Relaxed surfaces of CaTi2N3 (P-3m1)

Miller indices refer to the conventional cell with roughly a = 3.1 Å, c = 7.8 Å. A slab's termination, or an adsorbate's site, needn't be the most stable one. Unless it was free, the lattice is the bulk crystal's, which may come from another functional.

A (01-12) slab with F added as an adsorbate (Ca8FN24Ti16), relaxed in r2SCAN with the first 24 atoms held:
49
Lattice="6.1394 0 0 0 9.5281 0 0 0 21.9726" pbc="T T F"
Ca 0 9.453 6.217
Ca 3.07 9.453 6.217
N 1.535 1.921 6.292
N 4.605 1.921 6.292
N 1.535 4.784 6.526
N 4.605 4.784 6.526
N 1.535 7.622 6.515
N 4.605 7.622 6.515
Ti 0 3.217 6.554
Ti 3.07 3.217 6.554
Ti 0 6.269 6.693
Ti 3.07 6.269 6.693
N 0 3.298 8.486
N 3.07 3.298 8.486
Ca 1.535 1.434 8.612
Ca 4.605 1.434 8.612
Ti 1.535 4.75 8.672
Ti 4.605 4.75 8.672
N 0 6.237 8.654
N 3.07 6.237 8.654
Ti 1.535 7.777 8.686
Ti 4.605 7.777 8.686
N 0 9.185 8.705
N 3.07 9.185 8.705
N 1.539 4.802 10.743
N 4.6 4.802 10.743
Ti 0 6.179 10.796
Ti 3.07 6.162 10.823
N 1.534 7.734 10.814
N 4.605 7.734 10.814
Ti 0 9.249 10.807
Ti 3.07 9.229 10.801
Ca 0 3.045 10.937
Ca 3.07 3.026 10.896
N 1.528 1.145 10.985
N 4.611 1.145 10.985
N 3.07 6.368 12.848
Ti 1.528 7.68 12.772
Ti 4.611 7.68 12.772
Ti 1.542 1.216 12.936
Ti 4.597 1.216 12.936
N 0 9.161 12.92
N 3.07 9.165 12.938
N 0 6.341 12.957
N 3.07 2.447 13.148
N 0 2.479 13.234
Ca 1.589 4.489 13.595
Ca 4.55 4.489 13.595
F 3.07 4.647 15.161

A (01-12) slab with F added as an adsorbate (Ca8FN24Ti16), relaxed in r2SCAN with the first 24 atoms held:
49
Lattice="6.1394 0 0 0 9.5281 0 0 0 21.9726" pbc="T T F"
Ca 0 9.453 6.217
Ca 3.07 9.453 6.217
N 1.535 1.921 6.292
N 4.605 1.921 6.292
N 1.535 4.784 6.526
N 4.605 4.784 6.526
N 1.535 7.622 6.515
N 4.605 7.622 6.515
Ti 0 3.217 6.554
Ti 3.07 3.217 6.554
Ti 0 6.269 6.693
Ti 3.07 6.269 6.693
N 0 3.298 8.486
N 3.07 3.298 8.486
Ca 1.535 1.434 8.612
Ca 4.605 1.434 8.612
Ti 1.535 4.75 8.672
Ti 4.605 4.75 8.672
N 0 6.237 8.654
N 3.07 6.237 8.654
Ti 1.535 7.777 8.686
Ti 4.605 7.777 8.686
N 0 9.185 8.705
N 3.07 9.185 8.705
N 1.535 4.797 10.781
N 4.605 4.801 10.758
Ti 0.015 6.206 10.828
Ti 3.055 6.206 10.828
N 1.535 7.738 10.834
N 4.605 7.742 10.825
Ti 0.022 9.216 10.818
Ti 3.048 9.216 10.818
Ca 0.003 3.017 10.864
Ca 3.067 3.017 10.864
N 1.535 1.145 10.989
N 4.605 1.152 10.985
Ti 4.605 7.715 12.777
Ti 1.535 1.237 12.928
Ti 4.605 1.229 12.907
N 3.085 6.335 12.901
N 6.124 6.335 12.901
N 3.081 9.197 12.925
N 6.128 9.197 12.925
Ti 1.535 7.699 13.098
N 0.003 2.529 13.178
N 3.067 2.529 13.178
Ca 1.535 4.516 13.305
Ca 4.605 4.518 13.277
F 1.535 7.62 14.926
